Relaxed structures from a DFT study of a vacancy of N at the 180° domain wall on (11-20) in wurtzite AlN

They can include metastable forms and reference structures, such as a clean host or a free molecule. Learned potentials proposed many of the starting structures, and made any amorphous part.

The defect with the wall at one place (Al120N119, charge +1), relaxed in r2SCAN+rVV10:
239
Lattice="9.9454 0 0 0 10.7515 0 -0.0003 2.6871 23.3518" pbc="T T T"
N 2.791 2.965 0.815
Al 4.707 2.978 0.823
N 7.764 2.965 0.815
Al 9.68 2.977 0.823
N 0.305 4.741 0.814
Al 2.221 4.729 0.823
N 5.278 4.742 0.815
Al 7.193 4.729 0.823
N 2.791 8.341 0.815
N 7.764 8.341 0.815
Al 4.707 8.353 0.823
Al 9.68 8.353 0.823
N 0.305 10.117 0.815
Al 2.22 10.104 0.823
N 5.278 10.117 0.815
Al 7.193 10.104 0.823
N 2.802 0.273 2.348
Al 4.693 0.272 2.344
N 7.775 0.273 2.348
Al 9.666 0.271 2.345
N 0.316 2.057 2.348
Al 2.207 2.059 2.344
N 5.289 2.057 2.348
Al 7.18 2.059 2.344
N 2.802 5.649 2.347
Al 4.693 5.647 2.344
N 7.775 5.649 2.347
Al 9.666 5.647 2.344
N 0.316 7.433 2.348
Al 2.207 7.435 2.344
N 5.289 7.433 2.348
Al 7.18 7.434 2.344
N 2.798 2.956 3.899
Al 4.696 2.958 3.898
N 7.771 2.956 3.899
Al 9.668 2.958 3.898
Al 2.209 4.748 3.897
Al 7.182 4.748 3.897
N 0.312 4.75 3.898
N 5.284 4.75 3.898
N 2.798 8.332 3.899
Al 4.696 8.334 3.898
N 7.771 8.331 3.899
Al 9.668 8.334 3.898
N 0.312 10.126 3.899
Al 2.209 10.124 3.898
N 5.284 10.126 3.899
Al 7.182 10.123 3.898
N 0.316 2.057 5.45
N 5.289 2.057 5.449
N 2.802 5.649 5.449
N 7.775 5.649 5.449
N 7.775 11.024 5.45
Al 2.207 2.059 5.451
Al 7.179 2.058 5.451
Al 4.693 5.647 5.451
Al 9.666 5.647 5.451
N 0.316 7.433 5.451
Al 2.207 7.434 5.451
N 5.289 7.433 5.45
Al 7.179 7.434 5.451
N 2.802 11.024 5.45
Al 4.693 11.023 5.451
Al 9.666 11.023 5.451
N 2.791 2.965 6.983
Al 4.707 2.977 6.972
N 7.764 2.964 6.982
Al 9.679 2.977 6.972
N 0.304 4.741 6.983
Al 2.22 4.728 6.972
N 5.277 4.741 6.982
Al 7.193 4.728 6.971
N 2.791 8.34 6.984
N 7.764 8.34 6.983
Al 4.707 8.354 6.972
Al 9.679 8.353 6.973
N 0.304 10.117 6.984
Al 2.22 10.104 6.973
N 5.277 10.117 6.983
Al 7.193 10.104 6.972
Al 2.894 2.04 8.613
Al 7.866 2.041 8.612
N 4.809 2.054 8.614
N 9.781 2.054 8.615
Al 0.408 5.664 8.611
N 2.322 5.653 8.614
Al 5.38 5.665 8.611
N 7.295 5.653 8.614
Al 2.895 7.416 8.612
N 4.809 7.429 8.615
Al 7.865 7.416 8.611
N 9.78 7.428 8.618
Al 0.407 11.042 8.612
N 2.322 11.028 8.616
Al 5.38 11.042 8.612
N 7.296 11.028 8.614
Al 0.424 2.959 10.133
N 2.314 2.96 10.147
Al 5.396 2.959 10.133
N 7.287 2.961 10.146
Al 2.912 4.744 10.13
N 4.801 4.746 10.147
Al 7.881 4.745 10.131
N 9.773 4.747 10.149
Al 0.426 8.339 10.128
Al 5.397 8.338 10.132
N 7.289 8.336 10.149
Al 2.912 10.124 10.134
N 4.801 10.122 10.147
Al 7.882 10.124 10.133
N 2.314 8.336 10.151
N 9.774 10.121 10.151
Al 2.911 2.063 11.691
N 4.808 2.063 11.697
Al 7.879 2.063 11.69
N 9.779 2.064 11.699
Al 0.43 5.642 11.684
N 2.323 5.646 11.695
Al 5.395 5.645 11.689
N 7.294 5.645 11.695
Al 2.914 7.432 11.686
N 4.81 7.44 11.699
Al 7.879 7.431 11.683
N 9.779 7.434 11.706
Al 0.425 11.027 11.687
N 2.32 11.019 11.699
Al 5.396 11.024 11.689
N 7.295 11.02 11.697
Al 0.427 2.954 13.243
N 2.322 2.963 13.248
Al 5.397 2.956 13.243
N 7.296 2.961 13.248
Al 2.915 4.749 13.236
Al 7.88 4.747 13.234
N 9.78 4.762 13.249
Al 5.394 8.337 13.239
N 7.312 8.333 13.249
Al 0.439 8.359 13.203
Al 2.915 10.135 13.246
N 4.812 10.123 13.248
Al 7.88 10.137 13.245
N 4.811 4.752 13.25
N 2.315 8.33 13.256
N 9.78 10.121 13.257
Al 2.915 2.067 14.798
N 4.811 2.062 14.798
Al 7.882 2.066 14.798
N 9.782 2.065 14.798
Al 0.438 5.603 14.798
Al 5.395 5.64 14.798
N 7.312 5.648 14.798
N 2.315 5.657 14.798
Al 2.923 7.439 14.798
N 4.822 7.438 14.798
Al 7.806 7.438 14.798
Al 0.432 11.031 14.799
N 2.325 11.024 14.798
Al 5.398 11.024 14.798
N 7.297 11.023 14.798
N 2.322 2.963 16.348
N 7.297 2.961 16.349
N 4.811 4.753 16.346
N 9.78 4.762 16.348
N 2.315 8.329 16.34
N 7.313 8.333 16.348
N 4.812 10.123 16.349
N 9.78 10.121 16.34
Al 0.427 2.954 16.353
Al 5.397 2.956 16.353
Al 2.915 4.749 16.36
Al 7.88 4.746 16.362
Al 5.395 8.337 16.357
Al 0.439 8.358 16.393
Al 2.916 10.135 16.351
Al 7.881 10.137 16.351
Al 2.911 2.063 17.907
N 4.808 2.062 17.899
Al 7.88 2.063 17.908
N 9.779 2.063 17.897
Al 0.43 5.641 17.914
N 2.323 5.646 17.901
Al 5.396 5.644 17.909
N 7.294 5.646 17.901
Al 2.914 7.433 17.912
N 4.811 7.439 17.897
Al 7.88 7.432 17.915
N 9.779 7.434 17.89
Al 0.426 11.026 17.912
N 2.321 11.02 17.897
Al 5.396 11.023 17.909
N 7.296 11.02 17.899
N 2.319 8.332 19.448
N 9.779 10.125 19.448
Al 0.422 2.957 19.459
N 2.319 2.956 19.452
Al 5.394 2.957 19.459
N 7.292 2.956 19.453
Al 2.91 4.746 19.461
Al 7.88 4.747 19.461
N 4.806 4.75 19.452
N 9.778 4.75 19.45
Al 0.425 8.337 19.464
Al 5.395 8.336 19.46
N 7.294 8.332 19.45
Al 2.91 10.126 19.458
N 4.807 10.126 19.452
Al 7.88 10.126 19.459
Al 0.423 5.646 21.015
N 2.313 5.648 21.002
Al 5.396 5.647 21.015
N 7.286 5.649 21.003
Al 2.91 7.433 21.015
N 4.8 7.434 21.001
Al 7.881 7.433 21.016
N 9.772 7.432 20.998
Al 0.423 11.024 21.015
N 2.313 11.023 21.001
Al 5.395 11.024 21.015
N 7.286 11.024 21.002
Al 2.909 12.81 21.014
N 4.8 12.809 21.002
Al 7.881 12.81 21.015
N 9.772 12.809 21.001
Al 0.407 2.977 22.535
N 2.322 2.964 22.535
Al 5.38 2.977 22.535
N 7.295 2.964 22.535
Al 2.893 4.728 22.536
N 4.808 4.741 22.535
Al 7.866 4.728 22.536
N 9.781 4.74 22.534
N 2.322 8.34 22.533
N 7.295 8.34 22.535
Al 0.407 8.353 22.535
Al 5.38 8.353 22.535
Al 2.893 10.104 22.535
N 4.808 10.117 22.535
Al 7.866 10.104 22.535
N 9.781 10.116 22.534

The defect with the wall at one place (Al120N119, charge +1), relaxed in r2SCAN+rVV10:
239
Lattice="9.9454 0 0 0 10.7515 0 -0.0003 2.6871 23.3518" pbc="T T T"
N 2.804 2.964 0.82
Al 4.719 2.978 0.818
N 7.778 2.965 0.822
Al 9.692 2.979 0.818
N 0.319 4.741 0.821
Al 2.234 4.729 0.818
N 5.291 4.742 0.82
Al 7.205 4.728 0.818
N 2.804 8.341 0.819
N 7.778 8.341 0.82
Al 4.719 8.353 0.818
Al 9.692 8.352 0.817
N 0.319 10.116 0.824
Al 2.235 10.104 0.817
N 5.29 10.117 0.821
Al 7.205 10.104 0.818
Al 4.703 0.274 2.338
Al 9.674 0.276 2.333
Al 2.218 2.06 2.34
Al 7.188 2.061 2.34
Al 4.704 5.647 2.34
Al 9.676 5.647 2.339
Al 2.219 7.433 2.337
Al 7.188 7.432 2.337
N 2.812 0.273 2.354
N 7.786 0.273 2.356
N 0.326 2.057 2.356
N 5.299 2.058 2.353
N 2.813 5.649 2.352
N 7.786 5.648 2.353
N 0.327 7.434 2.354
N 5.299 7.434 2.353
N 2.805 2.956 3.903
Al 4.705 2.96 3.895
N 7.781 2.956 3.905
Al 9.675 2.964 3.893
N 0.322 4.752 3.905
Al 2.221 4.75 3.896
N 5.293 4.751 3.902
Al 7.19 4.751 3.897
N 2.807 8.333 3.901
Al 4.705 8.332 3.895
N 7.778 8.333 3.901
Al 9.671 8.33 3.89
N 0.322 10.122 3.912
Al 2.222 10.119 3.889
N 5.291 10.128 3.905
Al 7.186 10.12 3.892
Al 4.704 5.643 5.449
Al 9.674 5.641 5.449
Al 2.221 7.434 5.44
Al 7.186 7.437 5.442
Al 4.707 11.024 5.445
Al 9.662 11.046 5.409
N 0.321 2.057 5.463
Al 2.221 2.074 5.451
N 5.29 2.059 5.454
Al 7.186 2.071 5.452
N 2.805 5.649 5.454
N 7.779 5.65 5.454
N 0.321 7.45 5.455
N 5.29 7.44 5.456
N 2.789 11.022 5.455
N 7.786 11.018 5.462
N 2.805 2.959 7.004
Al 4.704 2.961 7.004
N 7.776 2.96 7.004
Al 9.669 2.967 7.004
N 0.319 4.753 7.004
Al 2.219 4.754 7.004
N 5.29 4.75 7.004
Al 7.186 4.755 7.004
N 2.789 8.336 7.004
Al 4.706 8.328 7.004
N 7.786 8.345 7.004
Al 9.663 8.291 7.004
Al 2.296 10.126 7.004
N 5.279 10.126 7.004
Al 7.178 10.126 7.004
N 0.321 2.057 8.546
N 7.786 11.017 8.546
Al 2.22 2.074 8.557
N 5.289 2.059 8.555
Al 7.185 2.071 8.556
N 2.804 5.649 8.555
Al 4.703 5.644 8.559
Al 9.674 5.641 8.559
N 7.779 5.65 8.554
N 0.321 7.45 8.554
Al 2.22 7.434 8.568
N 5.29 7.44 8.552
Al 7.186 7.436 8.566
N 2.789 11.021 8.554
Al 4.707 11.024 8.563
Al 9.663 11.045 8.599
N 2.805 2.957 10.105
Al 4.705 2.959 10.115
N 7.78 2.956 10.103
Al 9.675 2.962 10.118
N 5.293 4.75 10.105
N 0.321 4.751 10.103
Al 2.221 4.751 10.114
Al 7.19 4.751 10.113
N 2.807 8.334 10.107
Al 4.705 8.331 10.115
N 7.777 8.334 10.107
Al 9.67 8.329 10.12
N 0.322 10.121 10.096
Al 2.221 10.12 10.121
N 5.29 10.127 10.103
Al 7.186 10.121 10.118
N 0.321 2.061 11.654
Al 2.22 2.062 11.664
N 5.293 2.062 11.658
Al 7.19 2.062 11.664
N 2.808 5.644 11.659
Al 4.706 5.645 11.664
N 7.781 5.644 11.658
Al 9.678 5.645 11.665
N 0.322 7.438 11.656
Al 2.221 7.434 11.667
N 5.294 7.438 11.658
Al 7.19 7.434 11.667
N 2.806 11.02 11.656
Al 4.705 11.024 11.666
N 7.781 11.02 11.654
Al 9.676 11.025 11.67
N 2.813 2.96 13.208
Al 4.704 2.96 13.221
N 7.787 2.96 13.207
Al 9.677 2.96 13.22
N 0.328 4.745 13.207
Al 2.218 4.746 13.22
N 5.3 4.745 13.208
Al 7.19 4.746 13.22
N 2.813 8.336 13.209
Al 4.704 8.335 13.221
N 7.786 8.336 13.208
Al 9.676 8.334 13.221
N 0.328 10.12 13.204
Al 2.219 10.121 13.221
N 5.3 10.121 13.207
Al 7.19 10.121 13.22
Al 2.233 2.041 14.741
Al 7.206 2.041 14.741
N 0.318 2.053 14.739
N 5.291 2.053 14.741
N 2.804 5.652 14.741
Al 4.72 5.665 14.741
N 7.777 5.652 14.741
Al 9.692 5.665 14.741
N 0.318 7.428 14.74
Al 2.234 7.416 14.742
N 5.291 7.429 14.741
Al 7.206 7.416 14.741
N 2.804 11.028 14.74
Al 4.72 11.041 14.741
N 7.778 11.028 14.739
Al 9.692 11.041 14.741
Al 0.419 2.977 16.381
N 2.335 2.964 16.373
Al 5.393 2.977 16.381
N 7.308 2.964 16.372
Al 2.906 4.728 16.381
N 4.822 4.741 16.373
Al 7.879 4.728 16.381
N 9.794 4.74 16.373
N 2.335 8.34 16.373
N 7.308 8.34 16.373
Al 0.42 8.352 16.381
Al 5.392 8.353 16.381
Al 2.906 10.104 16.381
N 4.822 10.117 16.372
Al 7.879 10.104 16.38
N 9.794 10.116 16.371
Al 0.433 5.646 17.902
N 2.324 5.648 17.906
Al 5.406 5.647 17.902
N 7.297 5.648 17.905
Al 2.919 7.434 17.902
N 4.81 7.433 17.905
Al 7.892 7.434 17.902
N 9.783 7.432 17.905
Al 0.433 11.022 17.902
N 2.324 11.024 17.905
Al 5.406 11.023 17.902
N 7.297 11.024 17.905
Al 2.919 12.81 17.902
N 4.81 12.808 17.905
Al 7.892 12.81 17.902
N 9.783 12.808 17.905
Al 0.431 2.958 19.456
N 2.328 2.955 19.457
Al 5.403 2.958 19.455
N 7.301 2.955 19.457
Al 2.917 4.747 19.455
N 4.814 4.75 19.456
Al 7.889 4.747 19.456
N 9.787 4.749 19.457
Al 0.431 8.333 19.455
N 2.328 8.331 19.456
Al 5.403 8.333 19.455
N 7.301 8.331 19.456
Al 2.917 10.123 19.455
N 4.815 10.125 19.456
Al 7.89 10.123 19.455
N 9.787 10.125 19.456
Al 0.433 5.646 21.009
N 2.324 5.648 21.008
Al 5.406 5.647 21.009
N 7.297 5.648 21.008
Al 2.92 7.434 21.009
N 4.81 7.432 21.007
Al 7.892 7.434 21.009
N 9.783 7.432 21.008
Al 0.433 11.022 21.008
N 2.324 11.024 21.007
Al 5.406 11.022 21.008
N 7.297 11.024 21.007
Al 2.92 12.809 21.009
N 4.81 12.808 21.008
Al 7.892 12.81 21.009
N 9.783 12.808 21.009
Al 0.42 2.977 22.53
N 2.335 2.964 22.541
Al 5.393 2.977 22.53
N 7.308 2.964 22.541
Al 2.906 4.728 22.53
N 4.821 4.741 22.54
Al 7.879 4.728 22.53
N 9.795 4.74 22.541
N 2.335 8.34 22.54
N 7.308 8.34 22.54
Al 0.42 8.352 22.53
Al 5.393 8.352 22.53
Al 2.907 10.103 22.529
N 4.822 10.117 22.54
Al 7.879 10.103 22.529
N 9.795 10.116 22.54

The defect with the wall at one place (Al120N119, charge +1), relaxed in r2SCAN+rVV10:
239
Lattice="9.9454 0 0 0 10.7515 0 -0.0003 2.6871 23.3518" pbc="T T T"
N 2.794 2.965 0.817
Al 4.709 2.978 0.82
N 7.767 2.966 0.817
Al 9.682 2.977 0.821
N 0.308 4.741 0.817
Al 2.223 4.729 0.821
N 5.28 4.741 0.817
Al 7.196 4.729 0.82
N 2.794 8.341 0.817
N 7.767 8.341 0.817
Al 4.709 8.354 0.82
Al 9.682 8.353 0.821
N 0.308 10.117 0.816
Al 2.223 10.105 0.82
N 5.281 10.117 0.816
Al 7.196 10.105 0.82
N 2.805 0.274 2.349
Al 4.696 0.272 2.341
N 7.778 0.274 2.349
Al 9.669 0.272 2.341
Al 2.21 2.059 2.342
N 5.292 2.058 2.349
Al 7.182 2.059 2.341
N 2.805 5.649 2.35
Al 4.696 5.648 2.341
N 7.778 5.649 2.349
Al 9.669 5.647 2.342
N 0.319 7.433 2.349
Al 2.21 7.435 2.342
N 5.292 7.434 2.349
Al 7.182 7.435 2.341
N 0.319 2.058 2.35
N 2.8 2.956 3.902
Al 4.698 2.959 3.894
N 7.774 2.956 3.901
Al 9.671 2.959 3.895
Al 2.212 4.748 3.895
Al 7.184 4.748 3.895
N 0.314 4.75 3.902
N 5.287 4.751 3.9
N 2.8 8.332 3.9
Al 4.698 8.334 3.894
N 7.774 8.332 3.9
Al 9.671 8.334 3.895
N 0.314 10.126 3.901
Al 2.212 10.124 3.894
N 5.287 10.127 3.9
Al 7.184 10.124 3.894
Al 2.21 2.059 5.449
Al 7.181 2.058 5.447
Al 4.696 5.649 5.448
Al 9.668 5.649 5.449
Al 2.209 7.435 5.449
Al 7.181 7.435 5.448
Al 4.695 11.024 5.448
Al 9.667 11.023 5.448
N 0.318 2.058 5.455
N 5.291 2.058 5.452
N 2.804 5.649 5.452
N 7.778 5.649 5.451
N 0.318 7.433 5.452
N 5.291 7.434 5.45
N 2.804 11.026 5.45
N 7.777 11.025 5.451
N 2.792 2.965 6.987
Al 4.709 2.981 6.969
N 7.766 2.964 6.985
Al 9.677 2.982 6.966
N 0.306 4.742 6.988
Al 2.224 4.731 6.972
N 5.28 4.743 6.983
Al 7.194 4.731 6.97
N 2.792 8.34 6.984
N 7.765 8.341 6.983
Al 4.708 8.353 6.971
Al 9.679 8.354 6.97
N 0.306 10.118 6.985
Al 2.224 10.103 6.968
N 5.277 10.118 6.984
Al 7.192 10.103 6.968
Al 2.903 2.037 8.608
Al 7.861 2.036 8.606
N 9.778 2.05 8.626
N 4.815 2.057 8.616
Al 0.41 5.674 8.608
N 2.322 5.653 8.618
Al 5.382 5.668 8.611
N 7.299 5.652 8.615
Al 2.896 7.419 8.614
N 4.811 7.431 8.615
Al 7.864 7.419 8.612
N 9.78 7.434 8.618
Al 0.415 11.038 8.608
N 2.325 11.03 8.614
Al 5.381 11.04 8.611
N 7.296 11.028 8.613
Al 0.442 2.992 10.087
Al 5.394 2.964 10.133
N 7.303 2.961 10.148
N 4.804 4.744 10.146
Al 2.916 4.758 10.139
Al 7.879 4.759 10.139
Al 0.426 8.333 10.138
N 2.314 8.342 10.147
Al 5.396 8.334 10.138
N 7.288 8.34 10.146
Al 2.914 10.122 10.13
N 4.803 10.125 10.149
Al 7.88 10.119 10.128
N 9.772 10.134 10.148
N 2.309 2.958 10.153
N 9.773 4.744 10.154
Al 2.92 2.063 11.696
N 4.818 2.064 11.694
Al 7.805 2.062 11.697
N 2.322 5.648 11.694
Al 5.395 5.649 11.697
N 7.293 5.647 11.694
Al 0.429 5.656 11.697
Al 2.912 7.442 11.697
N 4.807 7.439 11.695
Al 7.879 7.441 11.697
N 9.779 7.442 11.695
Al 0.434 10.979 11.697
N 2.311 11.033 11.694
Al 5.392 11.017 11.696
N 7.309 11.023 11.694
N 2.312 2.954 13.236
N 7.309 2.958 13.245
N 4.809 4.747 13.245
N 9.778 4.744 13.236
Al 2.913 4.759 13.247
Al 7.878 4.761 13.248
Al 0.425 8.329 13.25
N 2.319 8.339 13.245
Al 5.395 8.332 13.249
N 7.294 8.337 13.246
N 4.809 10.128 13.243
N 9.777 10.137 13.245
Al 0.434 2.98 13.287
Al 5.392 2.961 13.254
Al 2.912 10.125 13.256
Al 7.877 10.122 13.259
Al 2.912 2.057 14.808
N 4.808 2.064 14.794
Al 7.878 2.056 14.812
N 9.777 2.058 14.787
N 2.319 5.644 14.794
Al 5.394 5.647 14.805
N 7.294 5.645 14.795
Al 0.424 5.65 14.808
Al 2.909 7.439 14.803
N 4.806 7.438 14.796
Al 7.878 7.439 14.804
N 9.778 7.439 14.794
Al 0.428 11.017 14.81
N 2.321 11.022 14.797
Al 5.394 11.02 14.806
N 7.292 11.022 14.798
N 2.318 2.957 16.344
N 7.293 2.957 16.347
N 4.806 4.75 16.348
N 9.778 4.748 16.345
N 2.318 8.333 16.348
N 7.291 8.333 16.349
N 4.805 10.125 16.348
N 9.777 10.125 16.347
Al 0.423 2.961 16.361
Al 5.394 2.959 16.358
Al 2.909 4.751 16.355
Al 7.879 4.75 16.356
Al 0.421 8.332 16.357
Al 5.393 8.333 16.356
Al 2.909 10.123 16.359
Al 7.878 10.123 16.359
Al 2.907 2.061 17.908
N 4.804 2.061 17.899
Al 7.878 2.061 17.909
N 9.776 2.06 17.896
Al 0.42 5.645 17.908
N 2.317 5.644 17.899
Al 5.392 5.646 17.908
N 7.291 5.645 17.9
Al 2.906 7.437 17.908
N 4.804 7.437 17.901
Al 7.878 7.437 17.908
N 9.776 7.436 17.9
Al 0.42 11.019 17.909
N 2.317 11.021 17.9
Al 5.392 11.02 17.909
N 7.29 11.021 17.901
Al 0.42 2.958 19.456
N 2.317 2.956 19.452
Al 5.392 2.958 19.457
N 7.29 2.956 19.453
Al 2.906 4.748 19.456
N 4.804 4.749 19.453
Al 7.878 4.748 19.457
N 9.776 4.749 19.452
Al 0.419 8.333 19.457
N 2.317 8.332 19.453
Al 5.392 8.333 19.457
N 7.29 8.332 19.454
Al 2.906 10.123 19.457
N 4.803 10.125 19.453
Al 7.878 10.123 19.457
N 9.776 10.125 19.453
Al 0.422 5.647 21.012
N 2.313 5.648 21.003
Al 5.395 5.647 21.012
N 7.286 5.648 21.004
Al 2.909 7.434 21.012
N 4.799 7.433 21.004
Al 7.881 7.434 21.012
N 9.772 7.433 21.004
Al 0.422 11.023 21.012
N 2.313 11.024 21.004
Al 5.395 11.023 21.012
N 7.285 11.024 21.004
Al 2.909 12.81 21.012
N 4.799 12.809 21.003
Al 7.881 12.81 21.012
N 9.772 12.808 21.002
Al 0.408 2.977 22.532
N 2.323 2.965 22.536
Al 5.381 2.977 22.532
N 7.296 2.965 22.536
Al 2.895 4.728 22.532
N 4.81 4.741 22.536
Al 7.867 4.729 22.533
N 9.783 4.74 22.536
N 2.324 8.34 22.536
N 7.296 8.34 22.537
Al 0.408 8.352 22.533
Al 5.381 8.353 22.533
Al 2.895 10.104 22.533
N 4.81 10.116 22.536
Al 7.867 10.104 22.533
N 9.783 10.116 22.536

The defect with the wall at one place (Al120N119, charge +1), relaxed in r2SCAN+rVV10:
239
Lattice="9.9454 0 0 0 10.7515 0 -0.0003 2.6871 23.3518" pbc="T T T"
N 2.795 2.965 0.817
Al 4.71 2.978 0.821
N 7.768 2.966 0.816
Al 9.683 2.978 0.821
N 0.308 4.741 0.817
Al 2.224 4.729 0.821
N 5.281 4.741 0.816
Al 7.196 4.729 0.821
N 2.795 8.341 0.817
N 7.768 8.341 0.816
Al 4.71 8.354 0.821
Al 9.683 8.353 0.821
N 0.308 10.117 0.816
Al 2.224 10.105 0.82
N 5.281 10.117 0.816
Al 7.196 10.105 0.82
N 2.806 0.273 2.349
Al 4.696 0.272 2.341
N 7.778 0.273 2.348
Al 9.669 0.272 2.34
Al 2.21 2.059 2.342
N 5.292 2.058 2.349
Al 7.182 2.059 2.34
Al 4.696 5.648 2.341
N 7.779 5.649 2.349
Al 9.669 5.648 2.341
N 0.32 7.433 2.349
Al 2.21 7.434 2.341
N 5.292 7.433 2.349
Al 7.183 7.434 2.341
N 0.32 2.057 2.35
N 2.806 5.649 2.35
N 2.801 2.957 3.901
Al 4.699 2.958 3.897
N 7.774 2.957 3.899
Al 9.672 2.957 3.897
N 0.315 4.749 3.901
Al 2.213 4.749 3.898
N 5.288 4.75 3.899
Al 7.186 4.749 3.896
N 2.801 8.332 3.9
Al 4.699 8.333 3.897
N 7.774 8.332 3.899
Al 9.672 8.333 3.897
N 0.315 10.125 3.899
Al 2.213 10.124 3.897
N 5.288 10.125 3.899
Al 7.186 10.124 3.895
Al 2.213 2.06 5.445
Al 7.184 2.06 5.44
Al 4.699 5.646 5.444
Al 9.671 5.646 5.444
Al 2.213 7.436 5.444
Al 7.185 7.436 5.442
Al 4.698 11.021 5.443
Al 9.671 11.02 5.442
N 0.315 2.061 5.457
N 5.286 2.062 5.455
N 2.8 5.644 5.455
N 7.774 5.644 5.453
N 0.315 7.437 5.454
N 5.287 7.437 5.453
N 2.801 11.02 5.454
N 7.774 11.02 5.452
N 2.802 2.96 7.01
Al 4.695 2.961 7.001
N 7.777 2.962 7
Al 9.663 2.963 6.995
N 0.318 4.745 7.007
Al 2.209 4.748 7.003
N 5.289 4.745 7.003
Al 7.179 4.748 6.999
N 2.804 8.336 7.004
Al 4.695 8.334 7.001
N 7.777 8.335 7.002
Al 9.668 8.334 6.999
N 0.32 10.12 7.003
Al 2.211 10.121 7
N 5.29 10.121 7.003
Al 7.179 10.118 6.995
Al 2.221 2.036 8.524
Al 7.196 2.035 8.509
N 0.298 2.051 8.542
N 5.285 2.056 8.538
N 2.79 5.651 8.54
Al 4.706 5.666 8.522
N 7.765 5.652 8.536
Al 9.678 5.668 8.52
N 0.305 7.43 8.538
Al 2.223 7.418 8.525
N 5.278 7.429 8.536
Al 7.192 7.418 8.521
N 2.794 11.03 8.536
Al 4.712 11.041 8.522
N 7.765 11.026 8.53
Al 9.675 11.037 8.513
Al 0.401 2.993 10.143
N 2.3 2.963 10.181
Al 5.385 2.978 10.162
N 7.325 2.96 10.16
Al 2.896 4.734 10.171
N 4.812 4.735 10.165
Al 7.862 4.742 10.168
N 9.776 4.739 10.178
N 2.321 8.347 10.167
N 7.298 8.342 10.164
Al 0.409 8.351 10.166
Al 5.381 8.351 10.166
Al 2.899 10.105 10.161
N 4.814 10.121 10.168
Al 7.862 10.102 10.156
N 9.78 10.13 10.165
Al 2.921 2.063 11.692
N 4.812 2.06 11.695
Al 7.821 2.059 11.688
Al 0.43 5.659 11.691
N 2.316 5.652 11.697
Al 5.394 5.65 11.691
N 7.285 5.651 11.697
Al 2.912 7.441 11.691
N 4.801 7.435 11.696
Al 7.88 7.439 11.691
N 9.772 7.439 11.697
Al 0.435 10.982 11.689
N 2.305 11.039 11.697
Al 5.395 11.02 11.691
N 7.305 11.028 11.696
N 2.314 2.955 13.239
N 7.314 2.955 13.24
N 4.81 4.747 13.245
N 9.777 4.749 13.238
Al 2.914 4.76 13.249
Al 7.877 4.761 13.248
N 2.318 8.339 13.244
Al 5.394 8.332 13.25
N 7.293 8.336 13.245
N 4.809 10.13 13.242
N 9.777 10.142 13.243
Al 0.442 2.993 13.303
Al 5.395 2.961 13.252
Al 0.424 8.332 13.25
Al 2.913 10.125 13.258
Al 7.877 10.122 13.259
Al 2.915 2.058 14.809
N 4.811 2.064 14.793
Al 7.878 2.057 14.81
N 9.778 2.059 14.788
N 2.319 5.646 14.794
Al 5.394 5.648 14.805
N 7.294 5.645 14.795
Al 0.424 5.654 14.809
Al 2.909 7.441 14.803
N 4.806 7.438 14.796
Al 7.877 7.44 14.803
N 9.777 7.442 14.793
Al 0.429 11.019 14.809
N 2.322 11.023 14.798
Al 5.394 11.02 14.805
N 7.292 11.023 14.797
N 2.319 2.958 16.345
N 7.294 2.958 16.346
N 4.806 4.75 16.348
N 9.778 4.75 16.345
N 2.318 8.334 16.348
N 7.291 8.334 16.349
N 4.806 10.126 16.348
N 9.777 10.127 16.346
Al 0.424 2.962 16.364
Al 5.395 2.96 16.358
Al 2.909 4.752 16.356
Al 7.879 4.751 16.356
Al 0.421 8.334 16.357
Al 5.393 8.333 16.356
Al 2.909 10.123 16.359
Al 7.879 10.124 16.359
Al 2.908 2.061 17.909
N 4.805 2.062 17.899
Al 7.878 2.061 17.909
N 9.776 2.061 17.897
Al 0.42 5.647 17.909
N 2.317 5.645 17.899
Al 5.393 5.646 17.908
N 7.291 5.645 17.9
Al 2.907 7.438 17.908
N 4.804 7.438 17.9
Al 7.878 7.438 17.908
N 9.777 7.437 17.899
Al 0.421 11.02 17.909
N 2.318 11.022 17.9
Al 5.393 11.021 17.908
N 7.291 11.022 17.901
Al 0.42 2.958 19.457
N 2.317 2.957 19.452
Al 5.392 2.958 19.457
N 7.29 2.957 19.453
Al 2.906 4.749 19.457
Al 7.879 4.749 19.457
N 9.777 4.75 19.452
N 4.804 4.75 19.453
Al 0.42 8.334 19.457
N 2.317 8.332 19.453
Al 5.392 8.334 19.457
N 7.29 8.333 19.454
Al 2.906 10.124 19.457
N 4.804 10.126 19.453
Al 7.878 10.124 19.457
N 9.776 10.126 19.453
Al 0.423 5.648 21.012
N 2.313 5.649 21.004
Al 5.395 5.648 21.012
N 7.286 5.649 21.004
Al 2.909 7.434 21.012
N 4.8 7.433 21.004
Al 7.881 7.434 21.012
N 9.772 7.433 21.003
Al 0.423 11.023 21.012
N 2.313 11.024 21.004
Al 5.395 11.023 21.012
N 7.286 11.025 21.004
Al 2.909 12.81 21.012
N 4.799 12.809 21.003
Al 7.881 12.81 21.012
N 9.772 12.809 21.003
Al 0.409 2.977 22.532
N 2.324 2.965 22.536
Al 5.381 2.977 22.532
N 7.297 2.965 22.536
Al 2.895 4.729 22.533
N 4.81 4.741 22.536
Al 7.868 4.729 22.532
N 9.783 4.741 22.536
N 2.324 8.341 22.537
N 7.297 8.341 22.537
Al 0.409 8.353 22.533
Al 5.381 8.353 22.533
Al 2.895 10.104 22.533
N 4.81 10.117 22.536
Al 7.868 10.104 22.533
N 9.783 10.116 22.536
